Relaxed structures: Fm-3m ScB12(111) on Fm-3m Cu(111)

3 cells of ScB12(111) on 13 of Cu(111), with [11-2] along [3-41]; the film is strained by +0.4% and +0.4% in the plane and +0.0% along its normal. The learned potential PET-MAD placed the film on the substrate, for up to three pairs of terminations. DFT then relaxed up to 6 Å on each side of the interface, with the rest of the substrate held and the rest of the film rigid, and the same atoms of each slab alone.

The interface (108 B, 78 Cu and 9 Sc atoms), relaxed in r2SCAN+rVV10:
195
Lattice="-2.5239 8.7432 0 -6.3098 -6.5574 0 0 0 38.4" pbc="T T F"
Cu -6.309 -3.648 7.621
Cu -3.785 -3.648 7.621
Cu -7.571 -1.462 7.621
Cu -5.047 -1.462 7.621
Cu -2.523 -1.462 7.621
Cu -6.309 0.724 7.621
Cu -3.785 0.724 7.621
Cu -1.261 0.724 7.621
Cu -7.571 2.909 7.621
Cu -5.047 2.909 7.621
Cu -2.523 2.909 7.621
Cu -3.785 5.095 7.621
Cu -2.523 7.281 7.621
Cu -6.31 -5.106 9.649
Cu -5.048 -2.92 9.649
Cu -6.31 -0.734 9.649
Cu -3.786 -0.734 9.649
Cu -1.262 -0.734 9.649
Cu -7.572 1.452 9.649
Cu -5.048 1.452 9.649
Cu -2.524 1.452 9.649
Cu -6.31 3.638 9.649
Cu -3.786 3.638 9.649
Cu -1.262 3.638 9.649
Cu -5.048 5.823 9.649
Cu -2.524 5.823 9.649
Cu -5.043 -4.369 11.681
Cu -6.305 -2.184 11.681
Cu -3.781 -2.184 11.681
Cu -7.567 0.002 11.681
Cu -5.043 0.002 11.681
Cu -2.519 0.002 11.681
Cu -8.829 2.188 11.681
Cu -6.305 2.188 11.681
Cu -3.781 2.188 11.681
Cu -1.257 2.188 11.681
Cu -5.043 4.374 11.681
Cu -2.519 4.374 11.681
Cu -3.781 6.559 11.681
Cu -6.307 -3.633 13.735
Cu -3.787 -3.625 13.733
Cu -7.581 -1.445 13.731
Cu -5.053 -1.446 13.736
Cu -2.518 -1.442 13.733
Cu -6.308 0.733 13.735
Cu -3.785 0.735 13.726
Cu -1.259 0.746 13.731
Cu -7.573 2.922 13.734
Cu -5.057 2.925 13.724
Cu -2.523 2.932 13.726
Cu -3.796 5.11 13.734
Cu -2.527 7.298 13.738
Cu -6.285 -5.091 15.801
Cu -5.043 -2.892 15.8
Cu -6.334 -0.723 15.796
Cu -3.796 -0.723 15.782
Cu -1.247 -0.684 15.797
Cu -7.565 1.461 15.787
Cu -5.025 1.484 15.763
Cu -2.538 1.499 15.762
Cu -3.797 3.64 15.764
Cu -6.318 3.686 15.777
Cu -1.242 3.663 15.776
Cu -5.045 5.878 15.8
Cu -2.546 5.858 15.792
Cu -6.282 2.202 17.745
Cu -5.099 0.017 17.782
Cu -2.532 0.053 17.754
Cu -1.243 2.169 17.773
Cu -5.022 4.44 17.78
Cu -2.55 4.376 17.75
Cu -5.074 -4.33 17.89
Cu -6.28 -2.152 17.879
Cu -3.783 -2.196 17.887
Cu -7.653 -0.067 17.896
Cu -8.716 2.179 17.905
Cu -3.809 6.698 17.907
Cu -3.788 2.203 18.08
B -6.731 -3.444 19.529
B -4.658 -1.153 19.548
B -1.236 -0.172 19.546
B -7.103 1.178 19.537
B -6.247 4.667 19.529
B -4.175 0.493 19.594
B -2.474 1.015 19.599
B -5.46 1.684 19.594
B -2.106 2.719 19.59
B -5.071 3.389 19.584
B -3.401 3.925 19.604
B -3.008 5.581 19.554
B -5.337 -4.614 19.997
B -3.403 -2.309 19.984
B -6.372 -1.784 19.982
B -7.647 -0.523 20.003
B -8.308 2.397 20.015
B -4.203 6.922 20.009
B -5.943 -3.392 21.088
B -4.172 -3.431 21.088
B -5.025 -1.877 21.091
B -7.812 0.849 21.092
B -4.473 1.46 21.064
B -2.791 1.973 21.065
B -4.083 3.174 21.064
B -2.937 6.373 21.097
B -3.111 8.129 21.096
Sc -3.01 -0.518 21.794
Sc -6.535 2.892 21.817
Sc -1.817 4.238 21.802
B -6.509 -4.304 22.453
B -5.527 -0.929 22.459
B -6.841 0.361 22.454
B -0.658 0.474 22.457
B -5.135 0.79 22.457
B -1.887 1.738 22.461
B -4.333 4.076 22.46
B -5.623 5.283 22.454
B -3.849 5.767 22.453
B -5.444 -4.593 23.903
B -6.728 -3.361 23.91
B -3.388 -2.402 23.914
B -6.311 -1.714 23.912
B -4.606 -1.219 23.911
B -7.595 -0.487 23.904
B -1.263 -0.257 23.912
B -4.182 0.507 23.903
B -2.547 0.97 23.904
B -7.174 1.241 23.914
B -5.466 1.74 23.91
B -8.392 2.424 23.911
B -2.126 2.698 23.914
B -5.049 3.386 23.912
B -3.344 3.881 23.911
B -6.333 4.613 23.904
B -2.92 5.608 23.903
B -4.204 6.84 23.91
B -6.154 -5.326 25.356
B -6.599 -0.724 25.355
B -4.892 -0.226 25.356
B -1.551 0.733 25.355
B -6.176 1.001 25.36
B -1.128 2.458 25.36
B -5.337 4.376 25.355
B -3.63 4.874 25.356
B -4.914 6.101 25.36
Sc -5.048 -2.9 26.044
Sc -3.786 2.2 26.044
Sc -2.523 7.3 26.044
B -2.661 -1.696 26.726
B -7.285 -1.431 26.717
B -3.936 -0.461 26.721
B -2.237 0.026 26.717
B -6.447 1.947 26.726
B -7.722 3.182 26.721
B -1.399 3.404 26.726
B -6.023 3.669 26.717
B -2.674 4.639 26.721
B -6.284 -1.691 28.15
B -4.653 -1.22 28.148
B -1.236 -0.234 28.15
B -8.439 2.422 28.148
B -5.022 3.409 28.15
B -3.391 3.88 28.148
B -5.493 -4.594 28.175
B -6.717 -3.416 28.172
B -3.371 -2.448 28.166
B -7.566 -0.453 28.164
B -4.231 0.506 28.175
B -2.518 1.004 28.164
B -7.157 1.195 28.166
B -5.455 1.684 28.172
B -2.109 2.653 28.166
B -6.304 4.647 28.164
B -2.969 5.607 28.175
B -4.193 6.785 28.172
B -7.023 -2.407 29.615
B -3.642 -1.427 29.609
B -1.975 -0.95 29.615
B -3.217 0.252 29.624
B -7.428 2.216 29.609
B -5.761 2.693 29.615
B -2.38 3.673 29.609
B -7.003 3.895 29.624
B -1.955 5.352 29.624
Sc -5.898 0.005 30.109
Sc -0.85 1.462 30.109
Sc -4.636 5.105 30.109
B -4.785 -3.773 30.837
B -5.941 -2.669 30.832
B -4.408 -2.223 30.835
B -3.523 1.327 30.837
B -8.194 1.42 30.835
B -4.679 2.431 30.832
B -3.146 2.877 30.835
B -2.261 6.427 30.837
B -3.417 7.531 30.832

The strained slab of Fm-3m ScB12(111) alone (108 B and 9 Sc atoms), relaxed in r2SCAN+rVV10:
117
Lattice="-2.5239 8.7432 0 -6.3098 -6.5574 0 0 0 25.6" pbc="T T F"
B -6.602 -3.809 7.108
B -3.22 -2.811 7.11
B -7.007 0.832 7.11
B -5.34 1.291 7.107
B -1.959 2.29 7.11
B -4.077 6.392 7.107
B -5.333 -4.956 7.468
B -6.316 -2.165 7.472
B -4.329 -1.588 7.463
B -7.424 -0.848 7.464
B -1.269 -0.707 7.472
B -4.072 0.144 7.468
B -2.377 0.609 7.464
B -8.115 2.055 7.463
B -5.055 2.935 7.472
B -3.067 3.513 7.463
B -6.163 4.252 7.464
B -2.809 5.244 7.468
B -5.789 -3.61 8.68
B -4.022 -3.129 8.683
B -7.808 0.514 8.683
B -4.527 1.491 8.68
B -2.76 1.971 8.683
B -3.264 6.591 8.68
B -5.307 -1.925 8.835
B -4.045 3.176 8.835
B -2.783 8.276 8.835
Sc -2.925 -0.799 9.555
Sc -6.711 2.844 9.555
Sc -1.663 4.301 9.555
B -6.445 -4.332 10.115
B -6.876 0.263 10.119
B -5.183 0.768 10.115
B -1.828 1.72 10.119
B -5.614 5.363 10.119
B -3.921 5.868 10.115
B -5.587 -0.955 10.167
B -0.539 0.502 10.167
B -4.325 4.145 10.167
B -5.434 -4.601 11.574
B -6.719 -3.369 11.581
B -3.379 -2.41 11.585
B -6.301 -1.723 11.582
B -4.597 -1.227 11.582
B -7.585 -0.495 11.574
B -1.253 -0.265 11.582
B -4.172 0.499 11.574
B -2.537 0.962 11.574
B -7.165 1.233 11.585
B -5.457 1.732 11.581
B -8.383 2.416 11.582
B -2.117 2.69 11.585
B -5.039 3.378 11.582
B -3.335 3.873 11.582
B -6.323 4.605 11.574
B -2.91 5.6 11.574
B -4.195 6.832 11.581
B -6.145 -5.334 13.026
B -6.59 -0.732 13.026
B -4.883 -0.234 13.026
B -1.542 0.725 13.026
B -6.166 0.993 13.031
B -1.118 2.45 13.031
B -5.328 4.368 13.026
B -3.621 4.866 13.026
B -4.904 6.093 13.031
Sc -5.038 -2.908 13.715
Sc -3.776 2.192 13.715
Sc -2.514 7.292 13.715
B -2.652 -1.704 14.397
B -7.275 -1.439 14.388
B -3.927 -0.469 14.391
B -2.227 0.018 14.388
B -6.438 1.939 14.397
B -7.713 3.174 14.391
B -1.39 3.396 14.397
B -6.013 3.661 14.388
B -2.665 4.631 14.391
B -5.484 -4.602 15.846
B -6.707 -3.424 15.843
B -3.362 -2.455 15.837
B -6.275 -1.699 15.82
B -4.644 -1.228 15.819
B -7.556 -0.461 15.835
B -1.227 -0.242 15.82
B -4.222 0.498 15.846
B -2.508 0.996 15.835
B -7.148 1.187 15.837
B -5.446 1.676 15.843
B -8.43 2.414 15.819
B -2.1 2.645 15.837
B -5.013 3.401 15.82
B -3.382 3.872 15.819
B -6.294 4.639 15.835
B -2.96 5.599 15.846
B -4.184 6.777 15.843
B -7.014 -2.415 17.285
B -3.633 -1.435 17.28
B -1.966 -0.958 17.285
B -3.208 0.244 17.295
B -7.419 2.208 17.28
B -5.752 2.685 17.285
B -2.371 3.665 17.28
B -6.994 3.887 17.295
B -1.946 5.344 17.295
Sc -5.889 -0.003 17.78
Sc -0.841 1.454 17.78
Sc -4.627 5.097 17.78
B -4.776 -3.781 18.508
B -5.932 -2.677 18.503
B -4.398 -2.231 18.506
B -3.514 1.319 18.508
B -8.184 1.412 18.506
B -4.67 2.423 18.503
B -3.136 2.869 18.506
B -2.252 6.419 18.508
B -3.408 7.523 18.503

The interface (108 B, 78 Cu and 9 Sc atoms), relaxed in r2SCAN+rVV10:
195
Lattice="-2.5239 8.7432 0 -6.3098 -6.5574 0 0 0 38.4" pbc="T T F"
Cu -6.309 -3.648 7.49
Cu -3.785 -3.648 7.49
Cu -7.571 -1.462 7.49
Cu -5.047 -1.462 7.49
Cu -2.523 -1.462 7.49
Cu -6.309 0.724 7.49
Cu -3.785 0.724 7.49
Cu -1.261 0.724 7.49
Cu -7.571 2.909 7.49
Cu -5.047 2.909 7.49
Cu -2.523 2.909 7.49
Cu -3.785 5.095 7.49
Cu -2.523 7.281 7.49
Cu -6.31 -5.106 9.518
Cu -5.048 -2.92 9.518
Cu -6.31 -0.734 9.518
Cu -3.786 -0.734 9.518
Cu -1.262 -0.734 9.518
Cu -7.572 1.452 9.518
Cu -5.048 1.452 9.518
Cu -2.524 1.452 9.518
Cu -6.31 3.638 9.518
Cu -3.786 3.638 9.518
Cu -1.262 3.638 9.518
Cu -5.048 5.823 9.518
Cu -2.524 5.823 9.518
Cu -5.043 -4.369 11.55
Cu -6.305 -2.184 11.55
Cu -3.781 -2.184 11.55
Cu -7.567 0.002 11.55
Cu -5.043 0.002 11.55
Cu -2.519 0.002 11.55
Cu -8.829 2.188 11.55
Cu -6.305 2.188 11.55
Cu -3.781 2.188 11.55
Cu -1.257 2.188 11.55
Cu -5.043 4.374 11.55
Cu -2.519 4.374 11.55
Cu -3.781 6.559 11.55
Cu -6.318 -3.65 13.612
Cu -3.779 -3.643 13.608
Cu -7.555 -1.451 13.607
Cu -5.031 -1.473 13.593
Cu -2.527 -1.447 13.598
Cu -6.304 0.737 13.592
Cu -3.796 0.737 13.605
Cu -1.289 0.73 13.59
Cu -7.574 2.918 13.593
Cu -5.05 2.931 13.592
Cu -2.531 2.936 13.609
Cu -3.775 5.138 13.588
Cu -2.521 7.302 13.601
Cu -6.39 -5.154 15.628
Cu -6.223 -0.728 15.625
Cu -1.272 -0.743 15.65
Cu -7.543 1.463 15.638
Cu -5.071 1.524 15.642
Cu -2.578 1.498 15.649
Cu -6.355 3.634 15.645
Cu -3.83 3.76 15.623
Cu -5.058 -2.939 15.662
Cu -3.773 -0.689 15.654
Cu -1.271 3.66 15.667
Cu -5.091 5.869 15.655
Cu -2.497 5.871 15.652
Cu -5.303 -4.539 17.632
Cu -7.308 -0.077 17.621
Cu -3.867 2.516 17.629
Cu -6.286 -2.242 17.717
Cu -2.346 0.022 17.746
Cu -4.846 0.244 17.715
Cu -1.372 2.222 17.715
Cu -5.365 4.49 17.711
Cu -2.48 4.47 17.71
Cu -2.484 8.462 17.713
Cu -3.897 -1.975 17.769
Cu -3.903 6.409 17.758
Cu -6.346 2.218 17.867
B -2.734 1.961 19.346
B -5.359 -3.304 19.352
B -3.46 0.319 19.441
B -7.711 0.869 19.427
B -4.453 1.657 19.432
B -6.759 4.084 19.424
B -2.01 5.774 19.352
B -3.056 7.218 19.444
B -3.589 -3.122 19.45
Sc -6.523 -5.711 20.184
Sc -5.651 -0.613 20.187
Sc -4.21 4.166 20.182
B -6.54 -3.089 20.619
B -1.936 2.861 20.611
B -1.614 4.64 20.619
B -2.915 -2.373 20.817
B -1.515 -1.313 20.818
B -3.132 -0.633 20.814
B -7.033 1.498 20.823
B -5.336 1.92 20.831
B -6.553 3.181 20.826
B -4.182 -1.813 22.002
B -2.003 0.179 21.994
B -3.893 6.044 22.002
B -5.843 -2.346 22.075
B -1.634 1.881 22.062
B -2.604 4.874 22.076
B -6.268 -4.075 22.163
B -7.199 -1.19 22.157
B -6.717 0.451 22.201
B -4.582 2.71 22.207
B -2.918 3.115 22.165
B -7.609 3.435 22.21
B -5.009 1 22.322
B -7.986 1.676 22.32
B -5.912 3.917 22.315
B -5.546 5.586 22.346
B -3.748 -0.151 22.355
B -3.306 7.719 22.352
B -6.8 -2.203 23.591
B -3.535 -1.305 23.637
B -1.895 -0.635 23.632
B -1.047 2.639 23.59
B -2.249 3.977 23.598
B -4.662 6.349 23.635
B -6.105 1.199 23.675
B -7.276 2.52 23.679
B -5.544 2.876 23.675
Sc -4.622 -3.63 24.325
Sc -3.36 1.47 24.325
Sc -2.098 6.57 24.325
B -6.18 -1.452 25.011
B -4.47 -0.963 25.017
B -1.132 0.006 25.011
B -5.75 0.269 25.012
B -0.702 1.726 25.012
B -8.256 2.68 25.017
B -4.918 3.649 25.011
B -3.208 4.137 25.017
B -4.488 5.369 25.012
B -6.29 -4.092 26.456
B -5.891 -2.441 26.455
B -4.182 -1.95 26.463
B -7.171 -1.204 26.462
B -3.752 -0.228 26.464
B -2.123 0.253 26.462
B -6.738 0.521 26.466
B -5.028 1.008 26.456
B -7.968 1.693 26.463
B -1.691 1.979 26.466
B -4.628 2.66 26.455
B -2.92 3.15 26.463
B -7.538 3.415 26.464
B -5.909 3.896 26.462
B -2.49 4.872 26.464
B -5.476 5.622 26.466
B -3.766 6.108 26.456
B -3.367 7.76 26.455
B -6.026 -5.09 27.877
B -5.206 -1.705 27.92
B -6.466 -0.474 27.926
B -4.764 0.01 27.877
B -1.418 0.983 27.926
B -3.944 3.396 27.92
B -5.204 4.626 27.926
B -3.502 5.11 27.877
B -2.682 8.496 27.92
Sc -2.505 -1.435 28.475
Sc -6.291 2.208 28.475
Sc -1.243 3.666 28.475
B -5.317 -4.352 29.203
B -4.055 0.748 29.203
B -2.793 5.849 29.203
B -4.98 -2.651 29.332
B -7.417 -0.276 29.339
B -2.369 1.182 29.339
B -3.718 2.45 29.332
B -6.155 4.825 29.339
B -2.456 7.55 29.332
B -6.09 -3.715 30.597
B -3.939 -1.695 30.63
B -3.379 -0.011 30.576
B -4.828 1.385 30.597
B -7.725 1.948 30.63
B -2.677 3.405 30.63
B -7.165 3.632 30.576
B -2.117 5.089 30.576
B -3.566 6.485 30.597
B -6.471 0.761 30.653
B -1.423 2.218 30.653
B -5.209 5.861 30.653
B -6.847 -0.907 30.949
B -1.799 0.55 30.949
B -5.585 4.193 30.949
B -5.589 -2.108 30.953
B -4.327 2.993 30.953
B -3.065 8.093 30.953

The strained slab of Fm-3m ScB12(111) alone (108 B and 9 Sc atoms), relaxed in r2SCAN+rVV10:
117
Lattice="-2.5239 8.7432 0 -6.3098 -6.5574 0 0 0 25.6" pbc="T T F"
B -4.392 -4.403 7.131
B -5.623 -3.361 7.125
B -4.131 -2.813 7.142
B -7.843 0.555 7.134
B -2.875 0.625 7.149
B -2.618 2.187 7.091
B -1.832 5.54 7.069
B -4.135 1.652 7.152
B -3.06 6.54 7.165
Sc -5.648 -0.812 7.7
Sc -0.394 0.927 7.71
Sc -4.045 4.246 7.695
B -6.975 1.428 8.241
B -6.648 3.137 8.242
B -5.314 2.005 8.261
B -6.592 -3.117 8.426
B -3.398 -1.933 8.364
B -2.494 -0.46 8.362
B -1.936 2.906 8.407
B -1.576 4.596 8.4
B -4.189 6.755 8.372
B -0.901 -0.864 9.582
B -3.838 -0.369 9.57
B -5.066 0.88 9.628
B -8.042 1.765 9.631
B -5.778 3.89 9.6
B -5.315 5.587 9.557
B -6.293 -4.173 9.814
B -7.098 -1.202 9.777
B -6.774 0.479 9.762
B -4.585 2.608 9.802
B -2.971 3.169 9.811
B -7.523 3.451 9.797
B -5.845 -2.473 9.907
B -4.184 -2.053 9.922
B -2.181 0.287 9.904
B -1.71 1.93 9.874
B -2.493 4.9 9.896
B -3.691 6.129 9.921
B -3.491 -1.112 11.212
B -1.742 -0.79 11.205
B -5.957 1.207 11.178
B -7.332 2.364 11.188
B -5.652 2.986 11.177
B -4.87 6.273 11.204
B -6.91 -2.137 11.258
B -0.934 2.679 11.262
B -2.263 3.841 11.269
Sc -4.628 -3.64 11.912
Sc -3.366 1.46 11.912
Sc -2.104 6.56 11.912
B -6.186 -1.462 12.597
B -4.476 -0.973 12.604
B -1.138 -0.004 12.597
B -5.755 0.259 12.599
B -0.708 1.716 12.599
B -8.261 2.67 12.604
B -4.923 3.639 12.597
B -3.213 4.127 12.604
B -4.493 5.359 12.599
B -6.296 -4.102 14.042
B -5.896 -2.451 14.042
B -7.177 -1.214 14.049
B -2.129 0.243 14.049
B -5.034 0.998 14.042
B -4.634 2.65 14.042
B -5.915 3.886 14.049
B -3.772 6.098 14.042
B -3.372 7.75 14.042
B -4.188 -1.96 14.05
B -3.758 -0.238 14.05
B -6.744 0.511 14.053
B -7.974 1.683 14.05
B -1.696 1.969 14.053
B -2.926 3.14 14.05
B -7.544 3.405 14.05
B -2.496 4.862 14.05
B -5.482 5.612 14.053
B -6.032 -5.1 15.464
B -5.212 -1.715 15.506
B -6.472 -0.484 15.513
B -4.77 0 15.464
B -1.424 0.973 15.513
B -3.95 3.386 15.506
B -5.21 4.616 15.513
B -3.508 5.1 15.464
B -2.688 8.486 15.506
Sc -2.51 -1.445 16.061
Sc -6.296 2.198 16.061
Sc -1.249 3.656 16.061
B -5.323 -4.362 16.789
B -4.061 0.738 16.789
B -2.799 5.839 16.789
B -4.986 -2.661 16.919
B -7.422 -0.286 16.926
B -2.374 1.172 16.926
B -3.724 2.44 16.919
B -6.16 4.815 16.926
B -2.462 7.54 16.919
B -6.096 -3.725 18.183
B -3.945 -1.705 18.216
B -3.385 -0.021 18.163
B -6.477 0.751 18.239
B -4.834 1.375 18.183
B -7.731 1.938 18.216
B -1.429 2.208 18.239
B -2.683 3.395 18.216
B -7.171 3.622 18.163
B -2.123 5.079 18.163
B -5.215 5.851 18.239
B -3.572 6.475 18.183
B -5.595 -2.118 18.54
B -6.853 -0.917 18.535
B -1.805 0.54 18.535
B -4.333 2.983 18.54
B -5.591 4.183 18.535
B -3.071 8.083 18.54
